Relaxed structures from a DFT study of the Σ17 (223)[1-10] symmetric tilt grain boundary in L12 Al3Sc

They can include metastable forms and reference structures, such as a clean host or a free molecule. Learned potentials proposed many of the starting structures, and made any amorphous part.

One form of the boundary (72 Al and 24 Sc atoms), relaxed in r2SCAN:
96
Lattice="5.7793 0 0 2.8897 11.9144 0 0 0 24.2868" pbc="T T T"
Al 4.335 7.782 0.274
Sc 7.224 7.772 0.25
Al 2.901 5.326 0.687
Al 5.768 5.326 0.687
Al 1.445 2.858 1.22
Sc 4.335 2.878 1.201
Al 2.894 0.429 1.74
Al 5.775 0.429 1.74
Sc 4.335 9.914 2.292
Al 7.224 9.864 2.25
Al 2.894 7.424 2.761
Al 5.775 7.424 2.761
Sc 1.445 4.984 3.103
Al 4.335 5.017 3.164
Al 2.877 2.529 3.715
Al 5.792 2.529 3.715
Sc 4.335 0.055 4.246
Al 1.445 0.286 4.256
Al 2.776 9.356 4.677
Al 5.893 9.356 4.677
Al 7.224 6.981 5.383
Sc 4.335 7.09 5.422
Al 2.863 4.566 5.47
Al 5.806 4.566 5.47
Sc 4.335 10.575 6.576
Al 2.903 1.127 6.69
Al 5.766 1.127 6.69
Al 7.224 10.649 6.662
Al 1.445 3.47 7.481
Sc 4.335 3.458 7.562
Al 2.852 5.903 7.851
Al 5.817 5.903 7.851
Sc 7.224 8.328 8.274
Al 4.335 8.332 8.37
Al 2.892 10.775 8.961
Al 5.777 10.775 8.961
Sc 1.445 1.325 9.326
Al 4.335 1.307 9.397
Al 2.885 3.774 9.946
Al 5.784 3.774 9.946
Al 7.224 6.245 10.347
Sc 4.335 6.215 10.376
Al 2.878 8.674 10.845
Al 5.791 8.674 10.845
Sc 7.224 11.144 11.406
Al 4.335 11.166 11.402
Al 2.888 1.682 11.893
Al 5.781 1.682 11.893
Sc 1.445 4.142 12.394
Al 4.335 4.132 12.417
Al 2.901 6.589 12.83
Al 5.768 6.589 12.83
Sc 4.335 9.037 13.344
Al 7.224 9.056 13.364
Al 2.894 11.485 13.884
Al 5.775 11.485 13.884
Sc 4.335 2 14.435
Al 1.445 2.051 14.394
Al 2.894 4.49 14.904
Al 5.775 4.49 14.904
Sc 7.224 6.931 15.246
Al 4.335 6.898 15.307
Al 2.877 9.385 15.858
Al 5.792 9.385 15.858
Al 7.224 11.628 16.399
Sc 4.335 11.859 16.389
Al 2.776 2.559 16.82
Al 5.893 2.559 16.82
Al 1.445 4.934 17.526
Sc 4.335 4.825 17.566
Al 2.863 7.349 17.613
Al 5.806 7.349 17.613
Sc 4.335 1.339 18.719
Al 1.445 1.266 18.806
Al 2.903 10.787 18.834
Al 5.766 10.787 18.834
Al 7.224 8.445 19.624
Sc 4.335 8.456 19.705
Al 2.852 6.011 19.994
Al 5.817 6.011 19.994
Sc 1.445 3.586 20.417
Al 4.335 3.582 20.513
Al 2.892 1.14 21.105
Al 5.777 1.14 21.105
Al 4.335 10.607 21.54
Sc 7.224 10.589 21.469
Al 2.885 8.14 22.09
Al 5.784 8.14 22.09
Al 1.445 5.67 22.49
Sc 4.335 5.699 22.519
Al 2.878 3.24 22.989
Al 5.791 3.24 22.989
Al 4.335 0.749 23.545
Sc 1.445 0.77 23.55
Al 2.888 10.232 24.036
Al 5.781 10.232 24.036

One form of the boundary (72 Al and 24 Sc atoms), relaxed in r2SCAN:
96
Lattice="5.7793 0 0 -2.8897 11.9144 0 0 0 24.2868" pbc="T T T"
Al -1.445 7.782 0.274
Sc 1.445 7.772 0.251
Al -0.012 5.326 0.687
Al 2.901 5.326 0.687
Al 1.445 2.858 1.221
Sc 4.335 2.878 1.201
Al -0.004 0.429 1.741
Al 2.894 0.429 1.741
Sc -1.445 9.914 2.292
Al 1.445 9.864 2.251
Al -0.005 7.424 2.762
Al 2.894 7.424 2.762
Sc 1.445 4.984 3.103
Al 4.335 5.017 3.164
Al 0.013 2.529 3.715
Al 2.877 2.529 3.715
Sc 4.335 0.055 4.246
Al 1.445 0.286 4.256
Al 0.114 9.356 4.677
Al 2.776 9.356 4.677
Al 1.445 6.981 5.383
Sc -1.445 7.09 5.423
Al 0.027 4.566 5.47
Al 2.863 4.566 5.47
Sc -1.445 10.575 6.576
Al -0.013 1.127 6.691
Al 2.903 1.127 6.691
Al 1.445 10.649 6.663
Al 1.445 3.469 7.481
Sc 4.335 3.458 7.562
Al 0.038 5.903 7.852
Al 2.852 5.903 7.852
Sc 1.445 8.328 8.274
Al -1.445 8.332 8.371
Al -0.002 10.775 8.962
Al 2.892 10.775 8.962
Sc 1.445 1.325 9.327
Al 4.335 1.307 9.397
Al 0.005 3.774 9.947
Al 2.884 3.774 9.947
Al 1.445 6.245 10.348
Sc -1.445 6.215 10.376
Al 0.011 8.674 10.846
Al 2.878 8.674 10.846
Sc 1.445 11.144 11.407
Al -1.445 11.166 11.402
Al 0.002 1.682 11.893
Al 2.888 1.682 11.893
Sc 1.445 4.142 12.394
Al 4.335 4.132 12.417
Al -0.012 6.589 12.831
Al 2.901 6.589 12.831
Sc -1.445 9.037 13.344
Al 1.445 9.056 13.364
Al -0.004 11.485 13.884
Al 2.894 11.485 13.884
Sc 4.335 2 14.435
Al 1.445 2.051 14.394
Al -0.005 4.49 14.905
Al 2.894 4.49 14.905
Sc 1.445 6.931 15.247
Al -1.445 6.898 15.307
Al 0.013 9.385 15.859
Al 2.877 9.385 15.859
Al 1.445 11.628 16.4
Sc -1.445 11.859 16.389
Al 0.114 2.559 16.82
Al 2.776 2.559 16.82
Al 1.445 4.934 17.527
Sc 4.335 4.825 17.566
Al 0.027 7.349 17.613
Al 2.863 7.349 17.613
Sc 4.335 1.339 18.72
Al 1.445 1.266 18.806
Al -0.013 10.787 18.834
Al 2.903 10.787 18.834
Al 1.445 8.445 19.625
Sc -1.445 8.456 19.705
Al 0.038 6.011 19.995
Al 2.852 6.011 19.995
Sc 1.445 3.586 20.418
Al 4.335 3.582 20.514
Al -0.002 1.14 21.105
Al 2.892 1.14 21.105
Al -1.445 10.607 21.541
Sc 1.445 10.589 21.47
Al 0.005 8.14 22.09
Al 2.884 8.14 22.09
Al 1.445 5.67 22.491
Sc 4.335 5.699 22.52
Al 0.011 3.24 22.989
Al 2.878 3.24 22.989
Al 4.335 0.749 23.546
Sc 1.445 0.77 23.55
Al 0.002 10.232 24.036
Al 2.888 10.232 24.036

One form of the boundary (72 Al and 24 Sc atoms), relaxed in r2SCAN:
96
Lattice="5.7793 0 0 2.8897 11.9144 0 0 0 24.1949" pbc="T T T"
Al 2.869 8.66 0.424
Al 5.8 8.66 0.424
Sc 4.335 6.208 0.783
Al 7.224 6.23 0.843
Al 2.893 3.755 1.115
Al 5.776 3.755 1.115
Sc 1.445 1.328 1.729
Al 4.335 1.31 1.691
Al 2.881 10.793 2.219
Al 5.788 10.793 2.219
Al 4.335 8.305 2.872
Sc 7.224 8.353 3.142
Al 2.846 5.851 3.318
Al 5.823 5.851 3.318
Al 1.445 3.483 3.501
Sc 4.335 3.453 3.498
Al 2.877 1.219 4.389
Al 5.792 1.219 4.389
Sc 4.335 10.597 4.569
Al 7.224 10.824 4.614
Al 2.835 4.267 5.68
Al 5.834 4.267 5.68
Sc 4.335 6.847 5.687
Al 7.224 6.707 5.76
Al 2.761 9.069 6.234
Al 5.908 9.069 6.234
Al 2.873 11.693 6.779
Al 5.796 11.693 6.779
Sc 4.335 2.236 7.023
Al 1.445 2.118 7.164
Sc 1.445 4.87 8.026
Al 4.335 4.973 8.039
Al 2.891 7.339 8.303
Al 5.778 7.339 8.303
Al 7.224 9.922 8.626
Sc 4.335 9.882 8.666
Al 2.926 0.553 9.321
Al 5.743 0.553 9.321
Al 1.445 2.886 9.997
Sc 4.335 2.944 10.077
Al 2.885 5.346 10.446
Al 5.784 5.346 10.446
Al 4.335 7.798 10.771
Sc 7.224 7.807 10.785
Al 2.888 10.265 11.246
Al 5.781 10.265 11.246
Sc 1.445 0.785 11.848
Al 4.335 0.766 11.874
Al 2.869 3.254 12.522
Al 5.8 3.254 12.522
Al 1.445 5.684 12.94
Sc 4.335 5.707 12.881
Al 2.893 8.159 13.213
Al 5.776 8.159 13.213
Al 4.335 10.605 13.788
Sc 7.224 10.587 13.827
Al 2.881 1.121 14.317
Al 5.788 1.121 14.317
Al 4.335 3.609 14.969
Sc 1.445 3.562 15.24
Al 2.846 6.064 15.415
Al 5.823 6.064 15.415
Al 7.224 8.432 15.599
Sc 4.335 8.461 15.596
Al 2.877 10.695 16.486
Al 5.792 10.695 16.486
Al 1.445 1.09 16.711
Sc 4.335 1.317 16.667
Sc 4.335 5.068 17.784
Al 2.835 7.647 17.778
Al 5.834 7.647 17.778
Al 1.445 5.208 17.858
Al 2.761 2.845 18.332
Al 5.908 2.845 18.332
Al 2.873 0.222 18.876
Al 5.796 0.222 18.876
Sc 4.335 9.678 19.12
Al 7.224 9.797 19.261
Al 4.335 6.941 20.137
Sc 7.224 7.045 20.123
Al 2.891 4.576 20.401
Al 5.778 4.576 20.401
Al 1.445 1.993 20.723
Sc 4.335 2.032 20.763
Al 2.926 11.362 21.418
Al 5.743 11.362 21.418
Al 7.224 9.028 22.095
Sc 4.335 8.97 22.175
Al 2.885 6.568 22.543
Al 5.784 6.568 22.543
Sc 1.445 4.107 22.882
Al 4.335 4.117 22.869
Al 2.888 1.65 23.343
Al 5.781 1.65 23.343
Sc 7.224 11.129 23.946
Al 4.335 11.149 23.971

One form of the boundary (72 Al and 24 Sc atoms), relaxed in r2SCAN:
96
Lattice="5.7793 0 0 2.8897 11.9144 0 0 0 24.6206" pbc="T T T"
Al 4.335 6.105 0.158
Sc 7.224 6.103 0.172
Al 2.904 3.669 0.728
Al 5.765 3.669 0.728
Al 1.445 1.203 1.227
Sc 4.335 1.223 1.292
Al 2.891 10.687 1.633
Al 5.778 10.687 1.633
Sc 4.335 8.257 2.019
Al 7.224 8.231 2.06
Al 2.916 5.848 2.697
Al 5.753 5.848 2.697
Sc 1.445 3.283 3.198
Al 4.335 3.35 3.284
Al 2.877 0.856 3.862
Al 5.792 0.856 3.862
Al 4.335 10.29 4.038
Sc 7.224 10.278 4.024
Al 7.224 7.387 4.837
Sc 4.335 7.372 5.031
Al 2.871 4.849 5.157
Al 5.798 4.849 5.157
Al 2.91 9.524 6.26
Al 5.759 9.524 6.26
Sc 1.445 0.189 6.409
Al 4.335 0.274 6.373
Al 2.89 2.651 6.802
Al 5.779 2.651 6.802
Al 1.445 5.19 7.491
Sc 4.335 5.067 7.579
Al 2.906 7.545 7.974
Al 5.763 7.545 7.974
Al 4.335 10.027 8.58
Sc 7.224 10.044 8.627
Al 2.879 0.561 8.954
Al 5.79 0.561 8.954
Sc 1.445 3.006 9.415
Al 4.335 2.957 9.428
Al 2.887 5.457 9.994
Al 5.782 5.457 9.994
Sc 4.335 7.912 10.547
Al 7.224 7.906 10.517
Al 2.902 10.362 11.063
Al 5.767 10.362 11.063
Al 1.445 0.883 11.472
Sc 4.335 0.894 11.466
Al 2.891 3.346 11.913
Al 5.778 3.346 11.913
Sc 1.445 5.812 12.482
Al 4.335 5.809 12.468
Al 2.904 8.246 13.038
Al 5.765 8.246 13.038
Al 7.224 10.712 13.537
Sc 4.335 10.692 13.602
Al 2.891 1.227 13.943
Al 5.778 1.227 13.943
Sc 4.335 3.658 14.33
Al 1.445 3.683 14.37
Al 2.916 6.067 15.007
Al 5.753 6.067 15.007
Sc 7.224 8.632 15.508
Al 4.335 8.565 15.594
Al 2.877 11.059 16.173
Al 5.792 11.059 16.173
Sc 1.445 1.637 16.334
Al 4.335 1.624 16.349
Al 1.445 4.528 17.148
Sc 4.335 4.542 17.341
Al 2.871 7.066 17.467
Al 5.798 7.066 17.467
Al 2.91 2.391 18.571
Al 5.759 2.391 18.571
Al 4.335 11.641 18.683
Sc 7.224 11.725 18.719
Al 2.89 9.263 19.112
Al 5.779 9.263 19.112
Al 7.224 6.724 19.802
Sc 4.335 6.848 19.89
Al 2.906 4.369 20.284
Al 5.763 4.369 20.284
Sc 1.445 1.87 20.937
Al 4.335 1.887 20.89
Al 2.879 11.353 21.264
Al 5.79 11.353 21.264
Sc 7.224 8.909 21.726
Al 4.335 8.957 21.738
Al 2.887 6.458 22.304
Al 5.782 6.458 22.304
Al 1.445 4.009 22.827
Sc 4.335 4.002 22.857
Al 2.902 1.553 23.373
Al 5.767 1.553 23.373
Sc 4.335 11.02 23.776
Al 7.224 11.031 23.782
Al 2.891 8.569 24.224
Al 5.778 8.569 24.224

One form of the boundary (144 Al and 48 Sc atoms), relaxed in r2SCAN:
192
Lattice="11.5587 0 0 -2.8897 11.9144 0 0 0 24.5322" pbc="T T T"
Al -1.443 7.774 0.324
Sc 1.436 7.771 0.331
Al 4.329 7.771 0.343
Sc 7.229 7.76 0.297
Al -0.016 5.32 0.731
Al 2.892 5.326 0.73
Al 5.768 5.324 0.731
Al 8.684 5.318 0.733
Sc 4.329 2.876 1.149
Al 1.414 2.875 1.194
Al 7.248 2.875 1.203
Sc 10.113 2.878 1.227
Al -0.018 0.429 1.833
Al 2.892 0.414 1.759
Al 5.776 0.414 1.77
Al 8.683 0.428 1.843
Al 1.441 9.857 2.322
Al 7.224 9.861 2.342
Sc -1.445 9.901 2.356
Sc 4.33 9.899 2.365
Al -0.01 7.405 2.834
Al 2.898 7.398 2.835
Al 5.769 7.41 2.816
Al 8.673 7.416 2.811
Sc 1.426 4.977 3.164
Al 4.327 4.978 3.23
Sc 7.237 4.962 3.151
Al 10.116 4.989 3.24
Al 2.751 2.503 3.538
Al 5.905 2.501 3.548
Al -0.014 2.506 3.769
Al 8.679 2.502 3.768
Sc 4.327 0.025 4.285
Al 1.41 0.269 4.391
Al 7.253 0.268 4.381
Sc 10.115 0.021 4.461
Al 0.102 9.348 4.742
Al 2.766 9.352 4.737
Al 5.898 9.378 4.757
Al 8.562 9.372 4.76
Al 7.23 6.921 5.252
Al 4.317 2.45 5.516
Al 1.432 7.004 5.483
Sc -1.461 7.08 5.511
Sc 4.346 7.121 5.518
Al 0.037 4.527 5.585
Al 8.631 4.516 5.579
Al 2.853 4.595 5.595
Al 5.814 4.575 5.59
Sc -1.424 10.536 6.694
Sc 4.308 10.541 6.682
Al 1.442 10.593 6.766
Al -0.01 1.049 6.922
Al 8.675 1.055 6.92
Al 2.893 1.005 7.101
Al 5.774 1.016 7.088
Sc 7.222 8.782 7.385
Al 1.436 3.467 7.648
Al 7.238 3.514 7.665
Sc 10.103 3.457 7.714
Sc 4.353 3.556 7.864
Al 0.016 5.925 7.979
Al 2.852 5.957 7.982
Al 8.595 6.025 7.961
Al 5.876 6.061 7.962
Sc 1.433 8.344 8.45
Al -1.526 8.352 8.492
Al 4.404 8.364 8.486
Al 5.817 10.826 9.037
Al 8.629 10.817 9.046
Al 0 10.79 9.108
Al 2.883 10.795 9.099
Sc 7.237 1.374 9.54
Al 4.335 1.315 9.623
Al 10.113 1.346 9.605
Sc 1.431 1.35 9.562
Al -0.006 3.797 10.107
Al 8.669 3.817 10.121
Al 2.862 3.796 10.156
Al 5.819 3.814 10.174
Sc -1.434 6.231 10.543
Sc 4.328 6.223 10.54
Al 1.439 6.272 10.503
Al 7.235 6.294 10.472
Al 5.827 8.686 10.916
Al 8.639 8.69 10.944
Al -0.018 8.688 10.99
Al 2.899 8.686 10.969
Al 4.351 11.162 11.513
Sc 1.439 11.136 11.567
Al -1.459 11.155 11.551
Sc 7.231 11.168 11.577
Al -0.001 1.691 12.094
Al 2.881 1.678 12.107
Al 5.782 1.69 12.086
Al 8.681 1.703 12.074
Al 4.34 4.144 12.609
Sc 7.233 4.143 12.597
Al 10.112 4.141 12.59
Sc 1.44 4.155 12.563
Al -0.015 6.596 12.999
Al 2.901 6.59 12.997
Al 5.777 6.589 12.996
Al 8.685 6.595 12.997
Sc 4.34 9.038 13.415
Sc -1.444 9.037 13.493
Al 1.421 9.039 13.469
Al 7.255 9.039 13.461
Al 2.893 11.5 14.036
Al 5.777 11.501 14.026
Al -0.014 11.486 14.109
Al 8.687 11.485 14.099
Sc 4.339 2.015 14.631
Sc 10.114 2.014 14.622
Al 1.445 2.053 14.608
Al 7.228 2.058 14.588
Al -0.004 4.498 15.077
Al 2.9 4.505 15.082
Al 5.771 4.516 15.101
Al 8.679 4.51 15.1
Sc 7.243 6.937 15.43
Sc 1.432 6.952 15.417
Al -1.447 6.926 15.506
Al 4.342 6.936 15.496
Al 2.764 9.413 15.814
Al 5.918 9.411 15.804
Al -0.01 9.413 16.035
Al 8.683 9.408 16.035
Al 1.416 11.646 16.647
Sc 4.342 11.89 16.551
Al 7.259 11.646 16.657
Sc -1.446 11.894 16.727
Al 0.108 2.543 17.026
Al 2.771 2.537 17.023
Al 5.903 2.562 17.003
Al 8.567 2.567 17.008
Al 1.439 4.994 17.518
Al 7.237 4.91 17.749
Sc 4.323 4.793 17.784
Sc 10.13 4.835 17.777
Al 0.038 7.399 17.846
Al 4.352 9.465 17.782
Al 2.855 7.339 17.856
Al 5.816 7.319 17.861
Al 8.632 7.387 17.851
Sc 4.361 1.373 18.948
Al 7.227 1.321 19.032
Sc 10.093 1.378 18.96
Al -0.006 10.86 19.186
Al 8.679 10.865 19.188
Al 2.895 10.898 19.354
Al 5.776 10.909 19.368
Sc 1.447 3.133 19.651
Al 1.431 8.4 19.931
Al 7.233 8.448 19.914
Sc -1.434 8.458 19.98
Sc 4.316 8.358 20.13
Al 0.074 5.889 20.227
Al 2.793 5.853 20.228
Al 5.817 5.957 20.248
Al 8.653 5.989 20.245
Sc 7.236 3.571 20.716
Al 4.265 3.55 20.752
Al 10.195 3.562 20.758
Al 0.04 1.098 21.313
Al 2.852 1.088 21.303
Al 5.786 1.12 21.365
Al 8.669 1.124 21.374
Sc 1.432 10.541 21.806
Sc 7.238 10.564 21.828
Al -1.444 10.568 21.871
Al 4.334 10.599 21.889
Al 0 8.097 22.388
Al 2.85 8.101 22.44
Al 5.807 8.119 22.423
Al 8.675 8.117 22.373
Al 1.434 5.621 22.738
Al 7.23 5.643 22.769
Sc 4.341 5.691 22.806
Sc 10.103 5.683 22.809
Al 0.03 3.224 23.21
Al 2.842 3.228 23.182
Al 5.77 3.229 23.236
Al 8.687 3.227 23.256
Sc 1.438 0.747 23.843
Al 4.318 0.752 23.779
Sc 7.23 0.778 23.833
Al 10.128 0.76 23.817
Al -0.012 10.211 24.34
Al 2.887 10.225 24.352
Al 5.788 10.236 24.374
Al 8.67 10.223 24.36

The cleaved cell (72 Al and 24 Sc atoms), relaxed in r2SCAN:
96
Lattice="5.7793 0 0 2.8897 11.9144 0 0 0 37.2868" pbc="T T F"
Al 7.225 10.686 6.933
Sc 4.335 10.437 6.967
Al 2.889 1.032 7.344
Al 5.782 1.032 7.344
Al 1.446 3.488 7.828
Sc 4.335 3.446 7.985
Al 2.86 5.882 8.295
Al 5.81 5.882 8.295
Al 4.335 8.286 8.829
Sc 7.225 8.386 8.817
Al 2.877 10.83 9.38
Al 5.794 10.83 9.38
Al 4.335 1.318 9.879
Sc 1.446 1.346 9.97
Al 2.864 3.814 10.389
Al 5.806 3.814 10.389
Al 7.225 6.234 10.825
Sc 4.335 6.235 10.911
Al 2.892 8.703 11.333
Al 5.778 8.703 11.333
Al 4.335 11.156 11.893
Sc 7.225 11.162 11.902
Al 2.893 1.694 12.421
Al 5.777 1.694 12.421
Sc 1.446 4.146 12.917
Al 4.335 4.14 12.914
Al 2.893 6.6 13.335
Al 5.778 6.6 13.335
Sc 4.335 9.044 13.843
Al 7.225 9.064 13.862
Al 2.893 11.493 14.391
Al 5.777 11.493 14.391
Al 1.446 2.057 14.914
Sc 4.335 2.011 14.955
Al 2.896 4.498 15.425
Al 5.775 4.498 15.425
Al 4.335 6.907 15.815
Sc 7.225 6.938 15.756
Al 2.873 9.393 16.352
Al 5.797 9.393 16.352
Al 7.225 11.632 16.906
Sc 4.335 11.859 16.907
Al 2.779 2.56 17.342
Al 5.892 2.56 17.342
Al 1.446 4.943 18.035
Sc 4.335 4.826 18.097
Al 2.866 7.358 18.123
Al 5.805 7.358 18.123
Sc 4.335 1.326 19.236
Al 1.446 1.257 19.324
Al 2.903 10.772 19.338
Al 5.767 10.772 19.338
Al 7.225 8.434 20.144
Sc 4.335 8.447 20.228
Al 2.853 6.002 20.507
Al 5.818 6.002 20.507
Sc 1.446 3.578 20.933
Al 4.335 3.572 21.029
Al 2.895 1.138 21.626
Al 5.775 1.138 21.626
Sc 7.225 10.585 21.974
Al 4.335 10.602 22.058
Al 2.883 8.131 22.602
Al 5.787 8.131 22.602
Al 1.446 5.651 23.006
Sc 4.335 5.685 23.038
Al 2.883 3.226 23.513
Al 5.787 3.226 23.513
Sc 1.446 0.769 24.072
Al 4.335 0.751 24.06
Al 2.888 10.223 24.545
Al 5.783 10.223 24.545
Sc 7.225 7.76 25.033
Al 4.335 7.766 25.056
Al 2.886 5.302 25.502
Al 5.784 5.302 25.502
Sc 4.335 2.851 26.002
Al 1.446 2.832 26.072
Al 2.874 0.415 26.564
Al 5.796 0.415 26.564
Sc 4.335 9.865 27.037
Al 7.225 9.86 27.062
Al 2.857 7.436 27.535
Al 5.813 7.436 27.535
Al 4.335 4.964 27.946
Sc 1.446 4.946 27.955
Al 2.896 2.505 28.625
Al 5.775 2.505 28.625
Sc 4.335 0.05 28.996
Al 1.446 0.13 29.141
Al 2.856 9.552 29.648
Al 5.815 9.552 29.648
Sc 4.335 7.105 29.935
Al 7.225 7.109 30.127
Al 2.964 4.71 30.354
Al 5.706 4.71 30.354
